Relaxed structures from a DFT study of gaseous CHF2O; name: difluoromethoxy radical

They can include metastable forms and fragments. An ion may have rearranged or come apart. Learned potentials proposed many of the starting structures.

The neutral form of the molecule with SMILES FC(F)[O] (1 C, 2 F, 1 H and 1 O atoms, doublet), relaxed in ωB97X-D3(BJ):
5
pbc="F F F"
F -1.11 -0.6 -0.454
C 0.007 0.024 -0.012
F -0.012 -0.055 1.34
O 1.126 -0.455 -0.551
H -0.01 1.087 -0.324

The cation of the molecule with SMILES FC(F)[O] (1 C, 2 F, 1 H and 1 O atoms, charge +1, singlet), relaxed in ωB97X-D3(BJ):
5
pbc="F F F"
F -0.54 -1.037 -0.667
C -0.232 -0.189 0.209
F -0.771 -0.305 1.327
O 0.573 0.745 0.015
H 0.97 0.786 -0.884

The anion of the molecule with SMILES FC(F)[O] (1 C, 2 F, 1 H and 1 O atoms, charge -1, singlet), relaxed in ωB97X-D3(BJ):
5
pbc="F F F"
F -1.129 -0.646 -0.48
C 0.126 0.041 -0.089
F -0.013 -0.036 1.386
O 1.155 -0.461 -0.54
H -0.138 1.102 -0.278
